Relaxed structures from a DFT study of a Si dangling bond (backed by three Si) near the interface of HfO2 on Si(001)

They can include metastable forms and reference structures, such as a clean host or a free molecule. Learned potentials proposed many of the starting structures, and made any amorphous part.

A reaction's end (H4Hf39O90Si104), relaxed in r2SCAN:
237
Lattice="10.8885 0 0 0 10.8885 0 -0.3885 -0.5417 31.6355" pbc="T T T"
O 1.335 9.354 0.157
O 1.195 4.15 0.272
Si 7.643 8.386 0.383
Si 0.163 10.483 0.395
Si 5.365 10.714 0.425
Si 2.408 3.075 0.54
Si 10.87 5.191 0.646
Si 7.45 3.182 0.731
Si 5.833 4.976 0.718
Si 2.397 8.223 0.683
Si 1.236 1.317 1.674
Si 9.329 9.483 1.69
Si 6.538 1.342 1.839
Si 9.306 4.03 1.922
Si 3.978 4.111 1.922
Si 6.697 6.799 1.891
Si 3.931 9.506 1.875
Si 1.142 6.751 1.962
Si 8.017 -0.013 3.107
Si 10.729 2.609 3.142
Si 2.553 0.021 3.171
Si 5.285 8.13 3.224
Si 10.631 8.158 3.195
Si 5.221 2.664 3.278
Si 2.589 5.448 3.266
Si 8.053 5.477 3.29
Si 9.357 1.31 4.539
Si 1.193 4.023 4.527
Si 1.158 9.53 4.516
Si 6.668 9.524 4.523
Si 3.876 1.323 4.622
Si 6.629 4.07 4.57
Si 3.913 6.812 4.619
Si 9.384 6.812 4.648
Si 5.292 -0.034 5.915
Si 10.702 -0.029 5.921
Si 2.528 2.703 5.949
Si 8.006 2.697 5.903
Si 5.271 5.424 5.949
Si 10.759 5.409 5.923
Si 2.52 8.177 5.916
Si 7.99 8.177 5.94
Si 1.166 1.34 7.287
Si 6.64 1.34 7.286
Si 3.902 4.064 7.311
Si 9.37 4.062 7.263
Si 1.201 6.785 7.303
Si 6.635 6.806 7.284
Si 3.91 9.51 7.27
Si 9.352 9.514 7.313
Si 2.553 -0.013 8.62
Si 10.714 2.714 8.643
Si 8.017 5.441 8.608
Si 5.256 8.145 8.638
Si 7.989 -0.015 8.671
Si 5.275 2.696 8.658
Si 2.553 5.428 8.681
Si 10.714 8.145 8.662
Si 3.885 1.333 10.011
Si 9.363 1.365 10.007
Si 1.181 4.051 10.037
Si 6.659 4.098 9.97
Si 3.928 6.79 10.028
Si 9.357 6.769 10.019
Si 1.211 9.521 9.994
Si 6.598 9.504 10.016
Si -0.127 0.026 11.345
Si 8.018 2.763 11.336
Si 5.223 -0.026 11.381
Si 2.543 2.685 11.405
Si 5.288 5.403 11.364
Si 10.727 5.426 11.401
Si 7.948 8.106 11.352
Si 2.565 8.166 11.364
Si 6.584 1.441 12.619
Si 9.355 9.52 12.578
Si 3.936 4.042 12.735
Si 1.262 6.768 12.724
Si 1.193 1.349 12.828
Si 9.374 4.067 12.783
Si 6.597 6.754 12.778
Si 3.874 9.501 12.796
Si 7.999 0.074 13.806
Si -0.132 8.204 13.93
Si 5.269 2.696 14.133
Si 7.936 5.342 14.147
Si 2.677 5.447 14.116
Si 5.206 8.094 14.146
Si 2.525 -0.038 14.222
Si -0.127 2.771 14.207
Si 6.63 9.664 15.126
Si 9.278 6.942 15.188
Si 9.25 1.335 15.315
Si 1.359 4.13 15.549
Si 1.159 9.366 15.497
Si 3.955 1.311 15.575
Si 6.58 4.029 15.613
Si 3.891 6.787 15.668
H 10.167 6.262 16.272
Si 8.038 8.44 16.42
Si 10.349 10.602 16.552
Si 5.542 0.017 16.764
Si 7.688 2.309 16.794
Si 2.932 2.969 16.902
Si 0.8 5.954 16.971
Si 2.205 7.859 16.982
Si 5.139 5.241 17.099
O 9.167 9.501 17.184
O 6.638 1.13 17.334
O 6.976 7.663 17.324
O 4.038 4.04 17.574
O 10.594 0.426 18.02
H 8.383 2.862 17.983
O 5.035 9.905 17.975
O 2.366 2.333 18.301
O 0.182 5.459 18.357
O 5.75 5.765 18.532
Hf 5.982 7.995 19.047
Hf 9.235 10.232 19.304
O 7.729 8.975 19.405
Hf 0.995 1.402 19.465
O 3.922 7.865 19.595
O 1.66 10.307 19.557
Hf 3.657 9.965 19.674
O 10.569 2.842 19.78
O 8.597 6.138 19.82
O 8.083 0.891 19.877
O 4.321 1.04 19.937
O 5.975 3.002 20.022
Hf 10.127 4.856 20.016
Hf 3.945 3.152 20.203
O 10.123 8.741 20.296
Hf 6.833 4.945 20.438
O 2.486 4.542 20.497
O 5.482 9.704 20.61
O 8.506 3.772 20.683
O 6.539 7.115 20.749
O 10.48 0.377 20.783
Hf 6.24 0.867 20.765
O 4.821 5.048 21.048
O 2.084 1.958 21.077
Hf 3.333 6.597 21.137
Hf 8.4 7.848 21.169
Hf 9.203 1.997 21.388
Hf 0.861 9.572 21.473
O 0.363 5.263 21.576
O 1.52 7.636 21.585
O 2.955 10.047 21.624
O 7.623 9.888 21.88
O 7.3 1.922 22.177
O 4.051 2.867 22.242
Hf 1.681 3.792 22.301
O 4.428 7.643 22.331
O 9.149 6.336 22.402
O 6.904 4.939 22.491
O 5.244 0.448 22.639
O -0.217 2.812 22.559
Hf 3.203 0.847 22.733
Hf 5.698 9.093 22.744
O 10.179 8.727 22.845
O 3.046 5.422 22.941
Hf 0.17 6.763 23.012
Hf 5.027 4.52 23.221
O 7.425 7.956 23.244
O 1.075 -0.258 23.26
O 9.221 0.765 23.396
O 2.049 2.238 23.689
Hf 8.619 9.75 23.716
Hf 7.843 6.004 24.012
Hf 0.213 1.469 24.09
Hf 6.786 1.48 24.09
O 0.876 5.034 24.073
O 6.005 3.244 24.402
O 1.645 7.722 24.351
O 6.678 10.347 24.433
O 3.308 -0.268 24.486
O 5.736 5.984 24.515
O 9.94 6.652 24.838
O 4.975 8.58 24.751
Hf 2.629 5.983 24.956
O 3.673 4.229 25.097
O 8.556 4.416 25.21
Hf 1.666 9.571 25.267
O 0.255 2.853 25.541
O 5.129 1.331 25.581
O 8.874 9.613 25.704
O 0.734 0.393 25.798
O 8 1.508 25.761
Hf 10.524 4.798 25.77
O 7.66 7.039 25.84
Hf 4.794 10.267 25.887
Hf 5.684 7.249 26.097
Hf 4.386 2.982 26.414
O 3.67 6.826 26.495
O 1.42 5.654 26.554
Hf 9.416 7.768 26.573
O 0.358 8.701 26.736
Hf 7.803 3.285 26.84
O 3.065 9.483 26.786
O 5.943 4.181 26.896
O 6.24 9.195 27.048
Hf 8.018 -0.137 27.308
O 2.514 2.689 27.348
Hf 0.487 1.822 27.362
O 9.78 3.377 27.357
O 9.9 5.988 27.511
O 4.504 0.325 27.935
O 9.828 0.491 27.864
O 7.103 1.698 28.013
Hf 2.34 6.665 28.123
O 6.129 6.729 28.113
O 8.904 8.893 28.217
O 1.443 0.217 28.552
O 7.833 4.321 28.74
O 3.682 5.287 28.685
Hf -0.061 9.718 28.691
O 4.74 2.949 28.77
Hf 3.134 9.929 28.805
Hf 5.865 4.885 28.88
Hf 10.093 4.622 29.021
O 1.653 8.462 29.004
O 0.535 2.972 29.094
O 6.947 -0.445 29.189
Hf 2.51 3.619 29.16
O 1.206 5.366 29.188
O 4.395 8.447 29.247
Hf 6.377 8.477 29.176
Hf 5.645 1.163 29.276
O 7.498 7.36 30.494
O 10.212 10.243 30.515
O 4.434 -0.028 30.646
O 2.783 2.429 30.744
O 5.372 4.868 30.798
H 7.273 2.3 30.887
O 9.771 5.12 30.913
H 2.662 7.002 31.165
O 6.094 9.023 31.582

A reaction's end (H4Hf39O90Si104), relaxed in r2SCAN:
237
Lattice="10.8885 0 0 0 10.8885 0 -0.3885 -0.5417 31.6355" pbc="T T T"
O 1.324 9.357 0.155
O 1.187 4.152 0.27
Si 7.636 8.386 0.384
Si 0.155 10.487 0.397
Si 5.356 10.713 0.422
Si 2.401 3.078 0.538
Si 10.865 5.194 0.645
Si 7.44 3.185 0.729
Si 5.824 4.979 0.72
Si 2.387 8.226 0.681
Si 1.229 1.321 1.673
Si 9.321 9.486 1.689
Si 6.529 1.343 1.834
Si 9.298 4.034 1.918
Si 3.968 4.114 1.922
Si 6.689 6.801 1.892
Si 3.921 9.509 1.872
Si 1.133 6.755 1.961
Si 8.006 -0.01 3.102
Si 10.72 2.612 3.138
Si 2.545 0.024 3.168
Si 5.275 8.134 3.22
Si 10.621 8.16 3.194
Si 5.212 2.666 3.275
Si 2.579 5.452 3.263
Si 8.046 5.479 3.288
Si 9.346 1.314 4.532
Si 1.183 4.027 4.522
Si 1.148 9.533 4.511
Si 6.657 9.527 4.519
Si 3.867 1.326 4.62
Si 6.62 4.073 4.565
Si 3.902 6.817 4.612
Si 9.375 6.815 4.648
Si 5.283 -0.03 5.911
Si 10.69 -0.025 5.913
Si 2.517 2.708 5.944
Si 7.997 2.7 5.897
Si 5.259 5.431 5.938
Si 10.751 5.411 5.921
Si 2.509 8.18 5.91
Si 7.978 8.181 5.937
Si 1.151 1.345 7.278
Si 6.632 1.345 7.279
Si 3.891 4.074 7.3
Si 9.359 4.063 7.258
Si 1.192 6.789 7.299
Si 6.62 6.809 7.277
Si 3.898 9.512 7.262
Si 9.341 9.52 7.306
Si 2.537 -0.011 8.605
Si 5.268 2.71 8.641
Si 10.701 2.715 8.64
Si 8.001 5.442 8.597
Si 5.242 8.149 8.633
Si 7.982 -0.008 8.668
Si 2.547 5.435 8.678
Si 10.698 8.147 8.652
Si 3.87 1.348 9.977
Si 9.354 1.368 10.012
Si 1.167 4.061 10.026
Si 6.653 4.099 9.966
Si 3.922 6.794 10.031
Si 9.332 6.775 10.005
Si 1.196 9.523 9.98
Si 6.588 9.507 10.005
Si 5.216 0.003 11.341
Si 10.745 0.011 11.342
Si 8.012 2.773 11.344
Si 7.931 8.11 11.35
Si 2.529 2.684 11.38
Si 5.298 5.413 11.366
Si 10.697 5.431 11.382
Si 2.544 8.17 11.353
Si 6.576 1.438 12.613
Si 9.342 9.505 12.586
Si 3.936 4.033 12.7
Si 1.201 6.795 12.705
Si 3.854 9.551 12.739
Si 1.179 1.351 12.801
Si 9.359 4.086 12.795
Si 6.612 6.746 12.798
Si 7.982 0.06 13.803
Si 2.598 5.394 14.033
Si 10.683 8.175 13.975
Si 5.251 2.688 14.118
Si 5.21 8.168 14.068
Si 2.513 -0.021 14.198
Si -0.124 2.769 14.185
Si 8.014 5.421 14.21
Si 6.678 9.613 15.156
Si 9.254 1.324 15.292
Si 9.493 6.79 15.447
Si 3.576 7.042 15.373
Si 1.313 4.146 15.547
Si 1.139 9.393 15.459
Si 3.954 1.302 15.562
Si 6.645 3.983 15.551
H 4.649 6.214 16.421
Si 8.098 8.346 16.442
Si 10.341 -0.284 16.546
Si 5.554 -0.003 16.756
Si 7.71 2.277 16.78
Si 0.418 5.974 16.759
Si 2.913 2.964 16.884
Si 2.024 7.78 16.921
Si 5.329 5.011 17.215
O 9.166 9.505 17.193
O 6.637 1.124 17.325
O 6.957 7.655 17.341
O 4.063 4.006 17.566
O 10.602 0.43 18.014
H 8.384 2.855 17.969
O 5.03 9.906 17.977
O 0.009 5.428 18.233
O 2.359 2.325 18.281
O 5.864 5.648 18.591
Hf 6.003 8.016 19.076
Hf 9.255 10.229 19.3
O 7.743 8.978 19.421
Hf 1.011 1.392 19.46
O 1.672 10.292 19.549
O 3.933 7.852 19.577
Hf 3.668 9.964 19.68
O 10.589 2.829 19.785
O 8.097 0.884 19.879
O 4.334 1.032 19.944
O 8.609 6.146 19.873
O 5.988 2.989 20.044
Hf 10.143 4.85 19.962
Hf 3.961 3.14 20.244
O 10.135 8.737 20.297
O 2.5 4.539 20.496
Hf 6.862 4.937 20.483
O 5.494 9.692 20.606
O 8.528 3.763 20.664
O 10.497 0.372 20.783
Hf 6.259 0.859 20.776
O 6.546 7.119 20.771
O 2.102 1.96 21.075
O 4.834 5.041 21.076
Hf 3.341 6.594 21.14
Hf 8.419 7.843 21.184
Hf 9.219 1.995 21.386
O 0.361 5.27 21.548
Hf 0.87 9.568 21.476
O 1.531 7.633 21.587
O 2.962 10.047 21.626
O 7.616 9.899 21.894
O 7.314 1.922 22.185
O 4.071 2.856 22.265
Hf 1.668 3.798 22.294
O 4.427 7.647 22.332
O 9.15 6.337 22.435
O 6.919 4.923 22.527
O 5.251 0.439 22.644
O -0.214 2.816 22.563
Hf 3.207 0.843 22.743
O 10.178 8.725 22.839
Hf 5.706 9.091 22.755
O 3.044 5.421 22.943
Hf 0.172 6.757 23.008
Hf 5.029 4.521 23.243
O 1.083 -0.259 23.263
O 7.432 7.962 23.258
O 9.236 0.762 23.397
O 2.051 2.243 23.684
Hf 8.625 9.754 23.723
Hf 7.851 6.008 24.032
Hf 0.22 1.47 24.094
Hf 6.788 1.482 24.097
O 0.873 5.034 24.068
O 6.007 3.245 24.428
O 1.645 7.723 24.351
O 6.685 10.352 24.448
O 3.312 -0.269 24.492
O 5.736 5.992 24.525
O 4.981 8.583 24.756
O 9.95 6.655 24.851
Hf 2.629 5.988 24.958
O 3.676 4.235 25.1
O 8.561 4.419 25.221
Hf 1.67 9.57 25.274
O 0.262 2.855 25.544
O 5.127 1.33 25.584
O 8.881 9.613 25.71
O 0.74 0.394 25.801
O 8.007 1.511 25.763
Hf 10.53 4.799 25.776
O 7.664 7.041 25.857
Hf 4.797 10.269 25.896
Hf 5.686 7.253 26.107
Hf 4.395 2.987 26.415
O 3.671 6.832 26.496
O 1.424 5.656 26.555
Hf 9.424 7.768 26.581
O 0.364 8.703 26.742
Hf 7.807 3.286 26.845
O 3.067 9.485 26.791
O 5.948 4.187 26.903
O 6.241 9.196 27.056
Hf 8.022 -0.138 27.311
O 2.521 2.692 27.348
Hf 0.491 1.824 27.366
O 9.784 3.378 27.361
O 9.906 5.988 27.518
O 4.508 0.326 27.939
O 9.831 0.495 27.866
O 7.103 1.696 28.012
Hf 2.346 6.671 28.128
O 6.131 6.731 28.12
O 8.91 8.898 28.222
O 1.446 0.222 28.556
O 7.838 4.319 28.745
O 3.687 5.289 28.683
Hf -0.058 9.722 28.698
O 4.744 2.95 28.774
Hf 3.136 9.933 28.813
Hf 5.87 4.888 28.886
Hf 10.099 4.623 29.024
O 1.653 8.466 29.01
O 0.542 2.975 29.095
O 6.949 -0.444 29.195
Hf 2.517 3.623 29.159
O 1.212 5.369 29.19
O 4.388 8.44 29.244
Hf 6.371 8.48 29.183
Hf 5.648 1.165 29.279
O 7.494 7.359 30.496
O 10.207 10.254 30.517
O 4.426 -0.033 30.641
O 2.782 2.432 30.745
O 5.364 4.873 30.8
H 7.261 2.306 30.884
O 9.769 5.127 30.913
H 2.654 7.005 31.163
O 6.086 9.022 31.579

A reaction's end (H4Hf39O90Si104), relaxed in r2SCAN:
237
Lattice="10.8885 0 0 0 10.8885 0 -0.3885 -0.5417 31.6355" pbc="T T T"
O 1.339 9.344 0.158
O 1.198 4.141 0.273
Si 7.644 8.379 0.376
Si 0.168 10.473 0.397
Si 5.371 10.713 0.427
Si 2.413 3.066 0.535
Si 10.875 5.182 0.648
Si 7.457 3.173 0.731
Si 5.838 4.966 0.718
Si 2.403 8.214 0.682
Si 1.245 1.306 1.674
Si 9.334 9.469 1.688
Si 6.549 1.332 1.842
Si 9.313 4.019 1.925
Si 3.984 4.096 1.921
Si 6.706 6.788 1.89
Si 3.939 9.496 1.874
Si 1.151 6.74 1.962
Si 8.025 -0.028 3.107
Si 10.737 2.595 3.143
Si 2.561 0.008 3.173
Si 5.292 8.117 3.223
Si 10.636 8.143 3.195
Si 5.228 2.651 3.279
Si 2.596 5.433 3.265
Si 8.06 5.465 3.293
Si 9.366 1.293 4.538
Si 1.204 4.007 4.528
Si 1.163 9.513 4.513
Si 6.677 9.508 4.524
Si 3.886 1.308 4.625
Si 6.638 4.055 4.571
Si 3.922 6.795 4.617
Si 9.394 6.796 4.653
Si 5.302 -0.051 5.917
Si 10.71 -0.046 5.922
Si 8.015 2.677 5.901
Si 5.278 5.407 5.95
Si 10.769 5.389 5.927
Si 2.523 8.156 5.91
Si 7.998 8.161 5.944
Si 2.538 2.688 5.953
Si 1.175 1.321 7.287
Si 6.653 1.322 7.289
Si 3.914 4.047 7.317
Si 9.38 4.036 7.262
Si 1.215 6.762 7.308
Si 6.643 6.786 7.286
Si 3.911 9.489 7.26
Si 9.362 9.497 7.317
Si 2.563 -0.033 8.616
Si 10.724 2.689 8.646
Si 8.024 5.411 8.604
Si 5.25 8.124 8.628
Si 8.002 -0.032 8.68
Si 5.289 2.677 8.662
Si 2.569 5.41 8.695
Si 10.724 8.121 8.662
Si 3.897 1.309 10.008
Si 9.379 1.346 10.025
Si 1.195 4.023 10.039
Si 6.673 4.075 9.979
Si 9.364 6.739 10.01
Si 3.949 6.771 10.047
Si 1.225 9.498 9.989
Si 6.584 9.486 9.998
Si 7.907 8.055 11.309
Si -0.111 -0.015 11.352
Si 5.235 -0.041 11.386
Si 2.557 2.651 11.407
Si 8.037 2.751 11.355
Si 5.317 5.383 11.386
Si 10.734 5.396 11.399
Si 2.583 8.163 11.371
Si 9.299 9.476 12.508
Si 6.601 1.422 12.628
Si 3.952 4.014 12.732
Si 1.294 6.737 12.709
Si 1.214 1.31 12.838
Si 9.388 4.059 12.81
Si 6.635 6.718 12.815
Si 3.903 9.483 12.815
Si 8.002 0.026 13.801
Si 10.577 8.012 13.814
Si 5.314 2.706 14.139
Si 2.687 5.41 14.114
Si -0.093 2.745 14.196
Si 8.032 5.384 14.224
Si 5.234 8.069 14.155
Si 2.608 -0.01 14.252
H 0.465 9.317 14.263
Si 6.691 9.594 15.154
Si 9.28 1.295 15.281
Si 9.512 6.781 15.474
Si 4.014 1.34 15.597
Si 6.634 4.027 15.626
Si 1.335 4.137 15.55
Si 3.915 6.742 15.651
Si 1.335 9.433 15.682
Si 8.126 8.363 16.444
Si 10.362 10.602 16.584
Si 5.589 -0.005 16.765
Si 7.735 2.28 16.781
Si 0.442 5.964 16.778
Si 2.928 2.988 16.909
Si 2.128 7.675 16.902
Si 5.161 5.225 17.104
O 9.199 9.497 17.209
O 6.693 1.1 17.334
O 7 7.658 17.336
O 4.05 4.038 17.585
O 10.577 0.463 18.03
H 8.46 2.817 17.959
O 5.042 9.903 17.975
O -0.019 5.431 18.233
O 2.359 2.342 18.301
O 5.748 5.775 18.536
Hf 5.973 8.013 19.036
Hf 9.221 10.252 19.317
O 7.712 9.001 19.408
Hf 0.99 1.42 19.472
O 1.652 10.32 19.548
O 3.899 7.892 19.572
Hf 3.654 9.993 19.681
O 10.568 2.859 19.794
O 8.569 6.169 19.847
O 8.074 0.915 19.887
O 4.318 1.064 19.926
O 5.965 3.024 20.024
Hf 10.106 4.878 19.972
Hf 3.935 3.175 20.2
O 10.106 8.761 20.307
Hf 6.818 4.97 20.44
O 2.472 4.564 20.484
O 5.469 9.729 20.617
O 8.492 3.792 20.652
O 10.473 0.398 20.79
Hf 6.231 0.895 20.772
O 6.509 7.147 20.753
O 4.805 5.071 21.047
O 2.079 1.98 21.077
Hf 3.32 6.623 21.127
Hf 8.378 7.864 21.174
Hf 9.194 2.028 21.385
O 0.342 5.293 21.546
Hf 0.85 9.593 21.475
O 1.51 7.659 21.581
O 2.943 10.078 21.623
O 7.608 9.914 21.885
O 7.293 1.954 22.182
O 4.047 2.886 22.237
Hf 1.655 3.822 22.285
O 4.404 7.672 22.325
O 9.132 6.362 22.416
O 6.892 4.957 22.492
O 5.234 0.474 22.643
O -0.235 2.842 22.564
Hf 3.192 0.875 22.738
Hf 5.686 9.115 22.744
O 3.028 5.443 22.931
O 10.172 8.751 22.853
Hf 0.154 6.782 23.002
Hf 5.01 4.539 23.217
O 7.409 7.977 23.246
O 1.068 -0.234 23.261
O 9.211 0.786 23.4
O 2.035 2.269 23.682
Hf 8.609 9.772 23.717
Hf 7.829 6.022 24.015
Hf 0.203 1.492 24.087
Hf 6.776 1.502 24.093
O 0.859 5.056 24.061
O 1.632 7.743 24.346
O 5.984 3.263 24.405
O 6.664 10.369 24.437
O 3.298 -0.243 24.489
O 5.721 6.005 24.512
O 9.93 6.67 24.84
O 4.961 8.598 24.751
Hf 2.614 6.005 24.947
O 3.659 4.252 25.089
O 8.543 4.432 25.211
Hf 1.656 9.591 25.264
O 0.248 2.873 25.542
O 5.121 1.35 25.588
O 8.86 9.629 25.706
O 0.722 0.412 25.795
O 7.99 1.527 25.765
Hf 10.512 4.816 25.767
O 7.647 7.054 25.843
Hf 4.787 10.286 25.888
Hf 5.67 7.266 26.096
Hf 4.379 3.008 26.405
O 1.408 5.67 26.547
O 3.657 6.841 26.491
Hf 9.405 7.783 26.571
O 0.347 8.72 26.733
Hf 7.795 3.301 26.845
O 3.056 9.497 26.783
O 5.936 4.201 26.896
O 6.228 9.209 27.049
Hf 8.009 -0.121 27.31
O 2.506 2.706 27.343
Hf 0.478 1.838 27.361
O 9.772 3.392 27.358
O 9.891 6.003 27.512
O 4.496 0.336 27.938
O 9.82 0.506 27.867
O 7.097 1.714 28.019
Hf 2.329 6.675 28.118
O 6.115 6.743 28.112
O 8.894 8.908 28.217
O 1.435 0.23 28.55
O 7.825 4.337 28.742
O 3.673 5.3 28.685
Hf -0.068 9.73 28.687
O 4.732 2.963 28.766
Hf 3.126 9.939 28.8
Hf 5.856 4.9 28.88
Hf 10.086 4.635 29.02
O 1.645 8.471 28.999
O 0.529 2.985 29.094
O 6.939 -0.431 29.189
Hf 2.505 3.629 29.157
O 1.197 5.377 29.184
Hf 6.372 8.49 29.175
Hf 5.634 1.177 29.277
O 4.39 8.463 29.253
O 7.493 7.357 30.485
O 10.215 10.24 30.519
O 4.441 -0.017 30.656
O 2.782 2.428 30.735
O 5.366 4.864 30.8
H 7.282 2.293 30.888
O 9.772 5.116 30.92
H 2.668 6.994 31.163
O 6.099 9.021 31.581

A reaction's end (H4Hf39O90Si104), relaxed in r2SCAN:
237
Lattice="10.8885 0 0 0 10.8885 0 -0.3885 -0.5417 31.6355" pbc="T T T"
O 1.348 9.337 0.157
O 1.212 4.136 0.268
Si 7.653 8.368 0.371
Si 0.177 10.465 0.4
Si 5.377 10.702 0.427
Si 2.423 3.058 0.531
Si 7.467 3.165 0.726
Si 5.846 4.957 0.719
Si -0.001 5.174 0.65
Si 2.412 8.205 0.679
Si 1.257 1.298 1.671
Si 9.344 9.458 1.686
Si 6.56 1.322 1.837
Si 9.325 4.007 1.921
Si 3.995 4.084 1.92
Si 6.718 6.779 1.888
Si 3.95 9.483 1.872
Si 1.163 6.731 1.962
Si 8.036 -0.037 3.103
Si 10.749 2.585 3.139
Si 2.574 -0.002 3.168
Si 5.305 8.107 3.221
Si 10.649 8.134 3.194
Si 5.241 2.64 3.277
Si 2.609 5.424 3.264
Si 8.074 5.455 3.288
Si 9.38 1.283 4.534
Si 1.216 3.997 4.524
Si 1.181 9.504 4.51
Si 6.69 9.497 4.521
Si 3.899 1.296 4.621
Si 6.652 4.045 4.566
Si 3.937 6.784 4.614
Si 9.408 6.785 4.649
Si 5.316 -0.062 5.914
Si 10.727 -0.056 5.914
Si 2.551 2.676 5.947
Si 8.03 2.669 5.898
Si 5.295 5.397 5.945
Si 10.784 5.38 5.923
Si 2.543 8.147 5.91
Si 8.012 8.15 5.939
Si 1.187 1.311 7.282
Si 6.669 1.31 7.281
Si 3.93 4.034 7.306
Si 9.393 4.031 7.261
Si 1.232 6.751 7.302
Si 6.659 6.775 7.284
Si 3.934 9.477 7.264
Si 9.384 9.484 7.306
Si 2.574 -0.047 8.607
Si 10.738 2.683 8.642
Si 8.04 5.408 8.607
Si 5.277 8.112 8.637
Si 8.026 -0.044 8.664
Si 5.306 2.668 8.651
Si 2.588 5.396 8.684
Si 10.741 8.108 8.655
Si 3.911 1.298 9.989
Si 9.391 1.336 10.012
Si 1.21 4.019 10.033
Si 6.685 4.066 9.973
Si 9.384 6.734 10.015
Si 3.963 6.752 10.04
Si 1.242 9.48 9.983
Si 6.64 9.466 9.998
Si 5.269 -0.054 11.341
Si -0.101 -0.026 11.331
Si 8.048 2.739 11.346
Si 2.574 2.644 11.389
Si -0.134 5.393 11.399
Si 5.334 5.372 11.385
Si 2.589 8.129 11.364
Si 7.97 8.062 11.351
Si 6.593 1.417 12.608
Si 9.369 9.486 12.569
Si 3.953 4.006 12.724
Si 1.269 6.751 12.735
Si 1.229 1.286 12.798
Si 9.402 4.047 12.796
Si 6.666 6.7 12.813
Si 3.957 9.453 12.751
Si 7.981 0.015 13.779
Si 10.675 8.127 13.955
Si 5.29 2.679 14.131
Si 2.68 5.402 14.101
Si 5.249 8.045 14.145
Si 2.632 -0.068 14.157
Si -0.064 2.729 14.165
Si 8.047 5.361 14.228
Si 9.204 1.37 15.217
Si 1.468 9.067 15.238
Si 6.697 9.575 15.152
Si 1.337 4.111 15.535
Si 9.521 6.756 15.458
Si 3.988 1.288 15.577
Si 6.604 4.022 15.606
Si 3.919 6.719 15.647
H 0.632 10.213 16.238
Si 8.131 8.332 16.436
Si 10.148 -0.119 16.647
Si 5.578 -0.026 16.753
Si 7.685 2.301 16.775
Si 0.439 5.926 16.761
Si 2.914 2.956 16.892
Si 2.132 7.644 16.893
Si 5.145 5.203 17.098
O 9.197 9.505 17.211
O 6.676 1.09 17.322
O 6.992 7.653 17.333
O 4.04 4.003 17.576
H 8.432 2.816 17.949
O 5.029 9.893 17.972
O 10.441 0.556 18.09
O -0.011 5.422 18.237
O 2.316 2.327 18.28
O 5.726 5.763 18.53
Hf 5.951 8.011 19.021
O 7.689 8.992 19.404
Hf 9.181 10.252 19.377
Hf 0.972 1.431 19.489
O 1.621 10.329 19.529
O 3.88 7.905 19.578
Hf 3.637 10.005 19.68
O 10.557 2.872 19.825
O 8.548 6.17 19.848
O 8.043 0.928 19.909
O 4.292 1.078 19.912
O 5.947 3.027 20.028
Hf 10.095 4.887 19.97
Hf 3.913 3.188 20.203
O 10.082 8.755 20.341
Hf 6.801 4.972 20.438
O 2.454 4.574 20.487
O 5.454 9.751 20.619
O 8.474 3.799 20.652
O 6.48 7.147 20.746
O 10.454 0.402 20.819
Hf 6.199 0.927 20.778
O 4.789 5.075 21.05
O 2.062 1.995 21.082
Hf 3.31 6.636 21.134
Hf 8.345 7.851 21.183
Hf 9.176 2.043 21.401
Hf 0.834 9.6 21.487
O 0.325 5.305 21.55
O 1.502 7.668 21.587
O 2.92 10.094 21.613
O 7.625 9.897 21.874
O 7.274 1.966 22.196
O 4.039 2.888 22.236
Hf 1.635 3.835 22.291
O 4.389 7.69 22.331
O 9.122 6.371 22.426
O 6.878 4.962 22.493
O 5.217 0.479 22.645
O -0.255 2.857 22.582
Hf 3.173 0.881 22.748
Hf 5.679 9.127 22.743
O 3.018 5.45 22.934
O 10.187 8.764 22.89
Hf 0.146 6.791 23.01
Hf 4.997 4.542 23.221
O 7.394 7.976 23.248
O 1.069 -0.215 23.263
O 9.195 0.793 23.413
O 2.022 2.283 23.684
Hf 8.604 9.774 23.722
Hf 7.819 6.02 24.023
Hf 0.192 1.502 24.095
Hf 6.772 1.505 24.107
O 0.852 5.064 24.066
O 5.96 3.262 24.414
O 1.631 7.75 24.352
O 6.66 10.371 24.422
O 3.29 -0.235 24.496
O 5.712 6.007 24.516
O 9.923 6.672 24.848
O 4.956 8.606 24.754
Hf 2.609 6.012 24.953
O 3.65 4.259 25.092
O 8.537 4.432 25.218
Hf 1.647 9.596 25.271
O 0.246 2.88 25.549
O 5.124 1.346 25.603
O 8.847 9.632 25.713
O 0.712 0.417 25.799
O 7.984 1.53 25.775
Hf 10.508 4.823 25.774
O 7.641 7.056 25.845
Hf 4.775 10.286 25.898
Hf 5.665 7.272 26.098
Hf 4.384 3.015 26.402
O 3.655 6.846 26.496
O 1.404 5.678 26.553
Hf 9.398 7.788 26.576
O 0.338 8.726 26.735
O 3.046 9.502 26.79
Hf 7.797 3.304 26.86
O 5.939 4.206 26.899
O 6.222 9.214 27.052
Hf 8.005 -0.118 27.321
O 2.509 2.709 27.344
Hf 0.479 1.842 27.367
O 9.774 3.398 27.366
O 9.887 6.009 27.518
O 4.491 0.334 27.948
O 9.817 0.512 27.874
O 7.096 1.717 28.032
Hf 2.333 6.681 28.126
O 6.114 6.747 28.113
O 8.889 8.913 28.223
O 1.433 0.233 28.554
O 3.676 5.303 28.688
Hf -0.072 9.734 28.689
O 4.733 2.966 28.763
O 7.825 4.34 28.751
Hf 3.122 9.941 28.813
Hf 5.856 4.904 28.884
Hf 10.092 4.64 29.027
O 1.639 8.474 29.002
O 0.533 2.988 29.099
O 6.932 -0.43 29.195
Hf 2.51 3.63 29.158
O 1.2 5.38 29.188
O 4.381 8.455 29.248
Hf 6.366 8.49 29.181
Hf 5.63 1.18 29.285
O 7.495 7.349 30.478
O 10.219 10.235 30.524
O 4.437 -0.028 30.658
O 2.792 2.42 30.73
O 5.366 4.86 30.803
H 7.288 2.285 30.883
O 9.78 5.115 30.926
H 2.672 6.986 31.156
O 6.104 9.011 31.573
